Relaxed structures from a DFT study of B on Si's site next to a vacancy of C in SiC (P63mc)

They can include metastable forms and reference structures, such as a clean host or a free molecule. Learned potentials proposed many of the starting structures, and made any amorphous part.

A periodic cell (BC199Si199, charge -1), relaxed in HSE06:
399
Lattice="15.3638 0 0 -7.6819 13.3055 0 0 0 20.1123" pbc="T T T"
Si 0.002 -0.001 0.001
Si 9.219 -0.001 0
Si 12.293 -0.001 0.003
Si -1.534 2.659 0
Si 1.537 2.66 0
Si 4.61 2.66 -0.001
Si 7.682 2.659 -0.001
Si 10.756 2.659 0
Si -3.071 5.32 -0.002
Si 0.001 5.321 -0.002
Si 3.073 5.323 0.001
Si 6.146 5.321 0.001
Si 9.219 5.319 0
Si 1.537 7.985 -0.001
Si 4.61 7.985 0.002
Si 7.683 7.983 -0.001
Si 3.074 10.645 0.002
Si 6.147 10.646 0.002
C 6.149 0 1.881
C -1.531 2.657 1.887
C 1.539 2.659 1.885
C 4.612 2.66 1.884
C 7.684 2.658 1.886
C 10.758 2.658 1.886
C -3.069 5.317 1.883
C 0.004 5.318 1.884
C 3.075 5.321 1.888
C 6.147 5.32 1.887
C 9.221 5.318 1.885
C -4.606 7.977 1.877
C -1.532 7.976 1.874
C 1.54 7.984 1.885
C 4.612 7.984 1.888
C 7.685 7.981 1.883
C -6.142 10.642 1.88
C -3.067 10.641 1.876
C 0.008 10.646 1.878
C 3.078 10.644 1.888
C 6.15 10.645 1.888
C -7.677 13.303 1.887
C -4.606 13.304 1.881
C 1.539 13.304 1.887
C 4.615 13.303 1.89
Si 0.006 1.77 2.521
Si 3.076 1.771 2.516
Si 6.146 1.771 2.517
Si 9.22 1.772 2.517
Si 12.296 1.772 2.518
Si -1.532 4.431 2.516
Si 1.54 4.431 2.518
Si 4.611 4.432 2.519
Si 7.684 4.432 2.516
Si 10.758 4.432 2.515
Si -3.069 7.092 2.509
Si 0.004 7.093 2.512
Si 3.076 7.096 2.517
Si 6.149 7.095 2.517
Si 9.221 7.093 2.512
Si -4.605 9.752 2.505
Si -1.525 9.75 2.499
Si 1.54 9.758 2.517
Si 4.616 9.759 2.521
Si 7.687 9.755 2.517
Si -6.14 12.414 2.517
Si -3.068 12.416 2.509
Si 0 12.418 2.517
Si 3.077 12.418 2.52
Si 6.154 12.418 2.524
C 0.009 1.768 4.413
C 3.079 1.768 4.402
C 6.146 1.771 4.408
C 9.221 1.772 4.408
C 12.297 1.771 4.409
C -1.53 4.429 4.407
C 1.543 4.428 4.411
C 4.611 4.43 4.411
C 7.684 4.431 4.407
C 10.758 4.43 4.406
C -3.066 7.088 4.398
C 0.009 7.089 4.402
C 3.078 7.097 4.408
C 6.149 7.093 4.407
C 9.221 7.089 4.4
C -4.6 9.745 4.387
C -1.514 9.743 4.374
C 1.544 9.759 4.409
C 4.621 9.761 4.415
C 7.691 9.752 4.403
C -6.136 12.41 4.405
C -3.064 12.412 4.392
C -0.001 12.419 4.411
C 3.079 12.42 4.412
C 6.16 12.419 4.419
Si -1.527 2.655 5.032
Si 1.548 2.65 5.039
Si 4.608 2.653 5.037
Si 7.682 2.656 5.031
Si 10.759 2.657 5.03
Si -3.067 5.317 5.027
Si 0.007 5.317 5.029
Si 3.077 5.321 5.031
Si 6.148 5.319 5.031
Si 9.221 5.318 5.028
Si -4.604 7.977 5.02
Si -1.529 7.978 5.017
Si 1.54 7.984 5.029
Si 4.616 7.985 5.032
Si 7.688 7.98 5.028
Si -6.124 10.636 5.033
Si -3.054 10.629 4.992
Si 0 10.642 5.029
Si 3.081 10.646 5.035
Si 6.166 10.644 5.041
Si -7.659 13.3 5.048
Si -4.599 13.291 5.032
Si -1.545 13.303 5.039
Si 1.537 13.304 5.033
Si 4.62 13.303 5.036
C -3.024 10.605 6.828
C 6.126 0.002 6.931
C 9.217 0 6.918
C 12.306 -0.001 6.922
C 1.551 2.648 6.928
C -1.525 2.652 6.918
C 4.606 2.654 6.927
C 7.68 2.655 6.916
C 10.759 2.654 6.915
C -3.068 5.312 6.912
C 0.006 5.315 6.916
C 3.076 5.327 6.916
C 6.146 5.318 6.917
C 9.22 5.313 6.914
C -1.529 7.97 6.9
C 1.538 7.987 6.915
C 4.617 7.988 6.918
C 7.689 7.975 6.911
C 10.758 7.969 6.9
C -6.115 10.625 6.903
C 0 10.647 6.916
C 3.084 10.65 6.922
C 6.178 10.649 6.931
C -7.645 13.301 6.943
C -4.593 13.29 6.895
Si 7.666 0.878 7.549
Si 10.76 0.88 7.546
Si 0.012 3.538 7.543
Si 6.141 3.541 7.543
Si 9.218 3.539 7.543
Si 12.299 3.538 7.543
Si 3.077 3.554 7.548
Si -1.534 6.205 7.538
Si 1.537 6.213 7.542
Si 4.613 6.213 7.544
Si 7.685 6.205 7.544
Si 10.758 6.202 7.54
Si -3.07 8.867 7.517
Si -0.008 8.873 7.539
Si 3.077 8.874 7.544
Si 6.162 8.872 7.546
Si 9.231 8.868 7.543
Si -4.52 11.495 7.55
Si -1.562 11.52 7.545
Si 1.533 11.53 7.545
Si 4.633 11.53 7.549
Si 1.598 0.866 7.583
Si 4.568 0.873 7.582
Si 13.856 0.876 7.553
Si 7.749 11.519 7.567
C 7.637 0.874 9.439
C 10.757 0.875 9.438
C 13.877 0.87 9.444
C 0.007 3.544 9.436
C 6.135 3.538 9.436
C 9.212 3.532 9.436
C 12.299 3.533 9.435
C 3.072 3.575 9.44
C -1.547 6.218 9.432
C 1.53 6.224 9.434
C 4.61 6.22 9.436
C 7.678 6.199 9.437
C 10.752 6.185 9.433
C 9.218 8.835 9.428
C -3.12 8.875 9.401
C -0.023 8.881 9.43
C 3.069 8.877 9.435
C 6.157 8.874 9.438
C -1.672 11.529 9.431
C 1.508 11.53 9.435
C 4.645 11.528 9.441
C 1.677 0.854 9.501
C 4.469 0.856 9.5
C 7.827 11.516 9.46
Si -1.571 8.014 10.045
Si 10.747 7.966 10.046
Si -3.404 10.662 10.001
Si -0.08 10.658 10.047
Si -1.524 2.649 10.057
Si 7.67 2.648 10.056
Si 1.553 2.672 10.065
Si 4.589 2.669 10.066
Si 10.755 2.652 10.055
Si -0.005 5.331 10.054
Si 3.069 5.343 10.057
Si 6.139 5.32 10.057
Si 9.215 5.31 10.055
Si 12.29 5.313 10.052
Si 1.52 8.001 10.052
Si 4.612 7.997 10.056
Si 7.685 7.982 10.059
Si 6.217 10.647 10.062
Si 3.072 10.651 10.053
Si -7.595 13.293 10.073
Si -1.62 13.291 10.061
Si 1.514 13.302 10.053
Si 4.633 13.301 10.057
B 3.072 0.427 10.215
Si -5.959 10.568 10.162
C 3.064 0.035 11.805
C 6.134 0.008 11.942
C 9.21 0.003 11.94
C 12.293 0.002 11.944
C -1.536 2.664 11.943
C 1.532 2.68 11.948
C 4.604 2.678 11.949
C 7.676 2.663 11.942
C 10.752 2.66 11.942
C -0.008 5.334 11.94
C 3.067 5.336 11.944
C 6.141 5.327 11.944
C 9.214 5.321 11.943
C 12.287 5.322 11.94
C -1.555 7.998 11.934
C 1.526 7.994 11.938
C 4.605 7.991 11.943
C 7.677 7.985 11.949
C 10.747 7.984 11.941
C 6.148 10.648 11.947
C -3.106 10.664 11.931
C -0.022 10.654 11.933
C 3.065 10.651 11.939
C 0.002 0.006 11.951
C 9.19 10.636 12.022
Si -1.571 9.783 12.548
Si -6.136 12.433 12.543
Si -3.098 12.434 12.525
Si 0 1.779 12.571
Si 3.067 1.786 12.56
Si 6.138 1.778 12.567
Si 9.213 1.775 12.568
Si 12.291 1.775 12.569
Si -1.54 4.44 12.568
Si 4.604 4.447 12.573
Si 7.677 4.437 12.569
Si 10.751 4.436 12.568
Si 1.53 4.451 12.571
Si -3.083 7.102 12.565
Si -0.016 7.112 12.562
Si 3.065 7.109 12.568
Si 6.142 7.101 12.571
Si 9.215 7.098 12.571
Si -4.614 9.765 12.583
Si 1.519 9.77 12.559
Si 4.605 9.767 12.565
Si 7.67 9.758 12.596
Si -0.016 12.424 12.563
Si 3.068 12.425 12.565
Si 6.15 12.421 12.571
C -6.137 12.428 14.449
C -3.09 12.429 14.438
C -0.002 1.779 14.463
C 3.068 1.775 14.454
C 6.141 1.78 14.46
C 9.215 1.777 14.461
C 12.289 1.776 14.463
C -1.539 4.438 14.461
C 1.533 4.443 14.463
C 4.603 4.441 14.465
C 7.677 4.437 14.463
C 10.751 4.436 14.462
C -3.077 7.097 14.461
C -0.007 7.103 14.457
C 3.067 7.104 14.461
C 6.139 7.098 14.465
C 9.213 7.096 14.466
C -4.612 9.751 14.476
C -1.545 9.763 14.453
C 1.529 9.765 14.455
C 4.604 9.763 14.461
C 7.668 9.752 14.485
C -0.007 12.423 14.457
C 3.069 12.423 14.46
C 6.146 12.42 14.465
Si 0.004 0.002 15.076
Si 3.07 0.003 15.08
Si 6.133 0.002 15.069
Si 9.212 0.002 15.079
Si 12.29 0.001 15.082
Si -1.538 2.664 15.082
Si 1.533 2.666 15.079
Si 4.605 2.665 15.078
Si 7.678 2.663 15.081
Si 10.752 2.662 15.082
Si -0.005 5.329 15.08
Si 3.068 5.33 15.084
Si 6.141 5.325 15.084
Si 9.215 5.323 15.083
Si 12.288 5.325 15.081
Si -1.543 7.992 15.076
Si 1.529 7.991 15.077
Si 4.605 7.989 15.082
Si 7.676 7.982 15.091
Si 10.751 7.983 15.086
Si -0.01 10.648 15.074
Si 3.067 10.648 15.078
Si 6.14 10.646 15.09
Si 9.215 10.647 15.075
Si -3.08 10.652 15.07
C 0.001 0.001 16.966
C 3.071 0.004 16.968
C 6.141 0.002 16.961
C 9.216 0.001 16.967
C 12.29 0.001 16.97
C -1.537 2.662 16.969
C 1.536 2.664 16.967
C 4.606 2.663 16.966
C 7.68 2.662 16.968
C 10.753 2.661 16.969
C -0.002 5.325 16.967
C 3.071 5.326 16.97
C 6.144 5.323 16.971
C 9.216 5.321 16.97
C 12.289 5.322 16.968
C -1.539 7.986 16.965
C 1.534 7.987 16.966
C 4.607 7.986 16.97
C 7.679 7.981 16.976
C 10.752 7.981 16.972
C -6.148 10.648 16.966
C -3.075 10.65 16.963
C -0.003 10.647 16.964
C 3.07 10.647 16.967
C 6.141 10.647 16.975
Si 1.536 0.889 17.596
Si 4.607 0.888 17.595
Si 7.679 0.887 17.593
Si 10.753 0.887 17.598
Si 13.828 0.887 17.597
Si 6.144 3.549 17.597
Si 9.217 3.547 17.598
Si 12.29 3.548 17.598
Si -0.001 3.55 17.596
Si 3.071 3.551 17.597
Si -1.539 6.211 17.594
Si 1.534 6.213 17.597
Si 4.608 6.212 17.599
Si 7.681 6.208 17.602
Si 10.753 6.208 17.598
Si -3.075 8.874 17.592
Si -0.003 8.873 17.593
Si 3.071 8.873 17.597
Si 6.144 8.872 17.601
Si 9.217 8.872 17.596
Si -4.611 11.533 17.594
Si -1.539 11.534 17.592
Si 1.534 11.533 17.594
Si 4.606 11.533 17.6
Si 7.681 11.533 17.597
C 1.537 0.887 19.488
C 4.61 0.887 19.487
C 7.683 0.886 19.487
C 10.756 0.886 19.491
C 13.829 0.886 19.49
C 0.001 3.548 19.488
C 3.073 3.549 19.49
C 6.146 3.548 19.489
C 9.219 3.546 19.49
C 12.292 3.546 19.49
C -1.536 6.207 19.486
C 1.537 6.21 19.49
C 4.61 6.21 19.492
C 7.683 6.207 19.492
C 10.755 6.206 19.489
C -3.072 8.87 19.484
C 0.001 8.871 19.486
C 3.074 8.871 19.49
C 6.146 8.871 19.493
C 9.219 8.87 19.488
C -4.608 11.532 19.486
C -1.535 11.532 19.485
C 1.539 11.532 19.487
C 4.609 11.532 19.492
C 7.683 11.532 19.49
Si 3.074 -0.001 20.11
Si 6.147 0 20.109
Si -4.608 7.981 20.107
Si -1.535 7.981 20.104
Si -6.144 10.644 20.11
Si -3.071 10.644 20.106
Si 0.003 10.646 20.107

A periodic cell (BC199Si199, charge +1), relaxed in DD-r2SCAN (15.1% exact exchange):
399
Lattice="15.3472 0 0 -7.6736 13.291 0 0 0 20.0951" pbc="T T T"
Si 0 0 0
Si 3.069 0 0.001
Si 6.138 0 0
Si 1.535 2.659 -0.001
Si 4.603 2.659 -0.001
Si -3.07 5.317 0
Si 0 5.317 -0.001
Si 3.069 5.317 -0.002
Si 6.138 5.317 -0.001
Si 9.208 5.317 0
Si -4.604 7.975 0.001
Si -1.536 7.975 0.001
Si 1.534 7.974 -0.001
Si 4.604 7.974 -0.001
Si 7.674 7.975 0.001
Si -6.139 10.633 0.001
Si -3.07 10.633 0.001
Si -0.001 10.633 0
Si 6.139 10.633 0
C -0.001 0 1.885
C 3.069 0 1.886
C 6.14 0 1.885
C 9.208 0 1.877
C 12.277 0 1.877
C -1.533 2.66 1.879
C 1.535 2.658 1.883
C 4.603 2.658 1.883
C 7.671 2.66 1.879
C 10.743 2.658 1.877
C -3.071 5.316 1.885
C 0 5.317 1.883
C 3.069 5.317 1.883
C 6.138 5.317 1.883
C 9.209 5.316 1.885
C -4.604 7.975 1.887
C -1.535 7.975 1.886
C 1.534 7.974 1.883
C 4.604 7.974 1.883
C 7.674 7.975 1.886
C -6.139 10.633 1.887
C -3.069 10.633 1.887
C 0 10.634 1.885
C 3.069 10.631 1.879
C 6.138 10.634 1.885
Si 0.001 1.773 2.508
Si 3.069 1.772 2.511
Si 6.138 1.773 2.508
Si 9.206 1.773 2.498
Si 12.279 1.773 2.498
Si -1.534 4.431 2.508
Si 1.535 4.431 2.51
Si 4.604 4.431 2.51
Si 7.673 4.431 2.508
Si 10.743 4.427 2.51
Si -3.07 7.088 2.514
Si 0 7.089 2.511
Si 3.069 7.088 2.51
Si 6.138 7.089 2.511
Si 9.208 7.088 2.514
Si -4.604 9.747 2.514
Si -1.534 9.747 2.514
Si 1.534 9.746 2.508
Si 4.604 9.746 2.508
Si 7.673 9.747 2.514
Si -6.14 12.406 2.514
Si -3.069 12.406 2.514
Si 0.003 12.407 2.51
Si 3.069 12.403 2.498
Si 6.136 12.407 2.51
C 0 1.773 4.399
C 3.069 1.773 4.402
C 6.139 1.773 4.399
C 9.206 1.774 4.385
C 12.28 1.774 4.385
C -1.534 4.43 4.399
C 1.535 4.431 4.401
C 4.604 4.431 4.401
C 7.673 4.43 4.399
C 10.743 4.422 4.408
C -3.07 7.085 4.407
C 0 7.089 4.402
C 3.069 7.089 4.401
C 6.138 7.089 4.402
C 9.208 7.085 4.407
C -4.604 9.747 4.406
C -1.532 9.749 4.407
C 1.535 9.747 4.399
C 4.603 9.747 4.4
C 7.67 9.749 4.407
C -6.142 12.407 4.407
C -3.066 12.407 4.407
C 0.008 12.41 4.408
C 3.069 12.402 4.385
C 6.131 12.41 4.408
Si 3.069 0.002 5.023
Si 6.144 0.003 5.023
Si 9.222 0.008 5.004
Si 12.264 0.008 5.004
Si 15.341 0.003 5.023
Si 10.743 2.643 5.004
Si -1.534 2.659 5.012
Si 1.535 2.659 5.02
Si 4.604 2.659 5.02
Si 7.672 2.659 5.012
Si 0 5.316 5.02
Si 3.069 5.317 5.02
Si 6.138 5.316 5.02
Si 9.208 5.31 5.023
Si 12.277 5.31 5.023
Si -4.604 7.973 5.024
Si -1.534 7.974 5.023
Si 1.535 7.974 5.02
Si 4.603 7.974 5.02
Si 7.672 7.974 5.023
Si -6.141 10.634 5.024
Si -3.068 10.634 5.024
Si 0.005 10.636 5.023
Si 3.069 10.631 5.012
Si 6.133 10.636 5.023
C 3.069 0.002 6.909
C 6.171 0.006 6.911
C 15.315 0.006 6.911
C 9.335 0.073 6.917
C 12.151 0.074 6.917
C 10.743 2.512 6.917
C -1.534 2.659 6.899
C 1.532 2.659 6.906
C 4.606 2.659 6.906
C 7.672 2.659 6.899
C -0.001 5.315 6.906
C 3.069 5.317 6.906
C 6.139 5.315 6.906
C 9.219 5.286 6.911
C 12.267 5.286 6.911
C -1.533 7.974 6.909
C 1.536 7.976 6.906
C 4.603 7.977 6.906
C 7.671 7.974 6.909
C 10.743 7.969 6.91
C -3.065 10.636 6.91
C 3.069 10.632 6.899
C 9.203 10.636 6.91
C 0.021 10.658 6.911
C 6.117 10.658 6.911
B 10.743 0.886 7.081
Si 1.522 0.888 7.532
Si 4.616 0.888 7.532
Si 7.73 0.899 7.516
Si 13.755 0.899 7.516
Si -0.002 3.544 7.531
Si 3.069 3.544 7.533
Si 6.14 3.544 7.531
Si 9.226 3.489 7.516
Si 12.26 3.489 7.516
Si -1.539 6.191 7.532
Si 1.534 6.203 7.533
Si 4.605 6.203 7.533
Si 7.678 6.191 7.532
Si 10.743 6.191 7.532
Si -3.069 8.86 7.534
Si 0.008 8.871 7.532
Si 3.069 8.863 7.531
Si 6.13 8.871 7.532
Si 9.207 8.86 7.534
Si -4.604 11.52 7.534
Si -1.525 11.525 7.532
Si 7.663 11.525 7.532
Si 1.574 11.562 7.516
Si 4.565 11.562 7.516
C 1.524 0.888 9.424
C 4.614 0.888 9.424
C 7.712 0.895 9.418
C 13.774 0.895 9.418
C -0.005 3.542 9.424
C 3.069 3.543 9.424
C 6.143 3.542 9.424
C 9.22 3.507 9.418
C 12.265 3.507 9.418
C -1.539 6.193 9.424
C 1.533 6.203 9.424
C 4.605 6.203 9.424
C 7.677 6.193 9.424
C 10.743 6.196 9.424
C -3.069 8.861 9.425
C 0.006 8.869 9.424
C 3.069 8.866 9.424
C 6.132 8.869 9.424
C 9.208 8.861 9.425
C -4.604 11.52 9.425
C -1.53 11.522 9.424
C 1.561 11.548 9.418
C 4.577 11.548 9.418
C 7.668 11.522 9.424
Si 1.534 2.66 10.047
Si 4.604 2.66 10.047
Si 0.001 5.315 10.047
Si 3.069 5.317 10.046
Si 6.138 5.315 10.047
Si 9.216 5.313 10.047
Si 12.27 5.313 10.047
Si -4.604 7.975 10.046
Si -1.536 7.976 10.046
Si 1.536 7.975 10.047
Si 4.602 7.975 10.047
Si 7.675 7.976 10.046
Si -6.139 10.633 10.045
Si -3.07 10.633 10.046
Si -0.001 10.641 10.047
Si 6.139 10.641 10.047
Si -4.604 13.29 10.046
Si -1.528 13.286 10.047
Si 7.666 13.287 10.047
Si -1.531 2.661 10.052
Si 7.67 2.66 10.052
Si 10.743 2.682 10.097
Si 3.069 10.629 10.052
Si 1.514 13.279 10.097
Si 4.624 13.279 10.097
C 3.069 0.002 11.928
C 6.144 0.002 11.929
C 9.218 0.006 11.948
C 12.268 0.006 11.948
C 15.342 0.002 11.929
C 10.743 2.647 11.948
C 1.534 2.659 11.93
C 4.604 2.659 11.93
C 7.675 2.658 11.933
C 13.811 2.658 11.932
C 0 5.316 11.93
C 3.069 5.317 11.93
C 6.139 5.316 11.93
C 9.209 5.311 11.929
C 12.276 5.311 11.929
C -4.604 7.973 11.928
C -1.534 7.974 11.928
C 1.535 7.975 11.93
C 4.603 7.975 11.93
C 7.672 7.974 11.928
C -6.14 10.634 11.928
C -3.068 10.634 11.928
C 0.004 10.637 11.929
C 3.069 10.634 11.932
C 6.134 10.637 11.929
Si 0.003 1.774 12.563
Si 3.069 1.773 12.56
Si 6.136 1.774 12.563
Si 9.199 1.777 12.581
Si 12.286 1.777 12.581
Si -1.532 4.432 12.563
Si 1.535 4.431 12.561
Si 4.603 4.431 12.561
Si 7.67 4.432 12.563
Si 10.743 4.44 12.568
Si -3.069 7.09 12.559
Si 0 7.088 12.56
Si 3.069 7.088 12.561
Si 6.138 7.088 12.56
Si 9.208 7.09 12.559
Si -4.604 9.747 12.559
Si -1.536 9.746 12.559
Si 1.534 9.744 12.563
Si 4.604 9.744 12.563
Si 7.674 9.746 12.559
Si -6.138 12.405 12.559
Si -3.071 12.405 12.559
Si -0.008 12.401 12.568
Si 3.069 12.395 12.581
Si 6.147 12.401 12.568
C 0 1.773 14.45
C 3.069 1.772 14.448
C 6.139 1.773 14.45
C -1.535 4.43 14.45
C 1.534 4.431 14.449
C 4.604 4.431 14.449
C 7.673 4.43 14.45
C -3.07 7.088 14.447
C 0 7.089 14.449
C 3.069 7.089 14.449
C 6.138 7.089 14.449
C 9.208 7.088 14.447
C -4.604 9.747 14.448
C -1.534 9.747 14.447
C 1.535 9.747 14.45
C 4.604 9.747 14.45
C 7.673 9.747 14.447
C -6.14 12.406 14.447
C -3.069 12.406 14.447
C 9.207 1.773 14.458
C 12.278 1.773 14.458
C 10.743 4.43 14.451
C 0 12.406 14.451
C 3.069 12.404 14.458
C 6.138 12.406 14.451
Si 0.002 0.001 15.073
Si 3.069 0.001 15.071
Si 6.136 0.001 15.073
Si 9.207 -0.001 15.079
Si 12.279 -0.001 15.079
Si -1.532 2.66 15.077
Si 1.536 2.659 15.072
Si 4.603 2.659 15.072
Si 7.67 2.66 15.077
Si 10.743 2.66 15.079
Si -3.068 5.318 15.074
Si 0.001 5.317 15.072
Si 3.069 5.317 15.072
Si 6.137 5.317 15.072
Si 9.206 5.318 15.074
Si -4.604 7.975 15.071
Si -1.535 7.975 15.071
Si 1.534 7.973 15.072
Si 4.604 7.973 15.072
Si 7.673 7.975 15.071
Si -6.139 10.633 15.071
Si -3.07 10.633 15.071
Si -0.001 10.631 15.073
Si 3.069 10.629 15.077
Si 6.139 10.631 15.073
C 0 0 16.955
C 3.069 0 16.954
C 6.138 0 16.955
C 9.207 0 16.957
C 12.278 0 16.957
C -1.534 2.659 16.956
C 1.535 2.658 16.954
C 4.604 2.658 16.954
C 7.672 2.659 16.956
C 10.743 2.659 16.957
C -3.07 5.317 16.955
C 0 5.317 16.954
C 3.069 5.317 16.954
C 6.139 5.317 16.954
C 9.208 5.317 16.955
C -4.604 7.975 16.954
C -1.535 7.975 16.954
C 1.534 7.975 16.954
C 4.604 7.975 16.954
C 7.674 7.975 16.954
C -6.139 10.633 16.954
C -3.07 10.633 16.954
C -0.001 10.633 16.955
C 3.069 10.632 16.956
C 6.139 10.633 16.955
Si 1.535 0.886 17.584
Si 4.603 0.886 17.584
Si 7.672 0.887 17.585
Si 10.743 0.886 17.585
Si 13.814 0.887 17.585
Si 0.001 3.545 17.584
Si 3.069 3.545 17.584
Si 6.137 3.545 17.584
Si 9.207 3.546 17.585
Si 12.279 3.546 17.585
Si -1.535 6.203 17.584
Si 1.535 6.203 17.584
Si 4.604 6.203 17.584
Si 7.673 6.203 17.584
Si 10.743 6.204 17.584
Si -3.07 8.861 17.584
Si -0.001 8.86 17.584
Si 3.069 8.859 17.584
Si 6.139 8.86 17.584
Si 9.208 8.861 17.584
Si -4.604 11.519 17.584
Si -1.536 11.519 17.584
Si 1.534 11.517 17.585
Si 4.605 11.517 17.585
Si 7.674 11.519 17.584
C 1.535 0.886 19.474
C 4.604 0.886 19.474
C 7.672 0.886 19.473
C 10.743 0.886 19.472
C 13.813 0.886 19.473
C 0.001 3.545 19.472
C 3.069 3.545 19.473
C 6.137 3.545 19.472
C 9.207 3.545 19.473
C 12.278 3.545 19.473
C -1.535 6.203 19.474
C 1.534 6.203 19.473
C 4.604 6.203 19.473
C 7.674 6.203 19.474
C 10.743 6.203 19.474
C -3.07 8.861 19.474
C -0.001 8.861 19.474
C 3.069 8.86 19.472
C 6.139 8.861 19.474
C 9.208 8.861 19.474
C -4.604 11.519 19.474
C -1.535 11.519 19.474
C 1.534 11.518 19.473
C 4.604 11.518 19.473
C 7.674 11.519 19.474
Si 9.207 0 20.09
Si 12.278 0 20.09
Si -1.533 2.659 20.091
Si 7.672 2.659 20.091
Si 10.743 2.659 20.09
Si 3.069 10.631 20.091
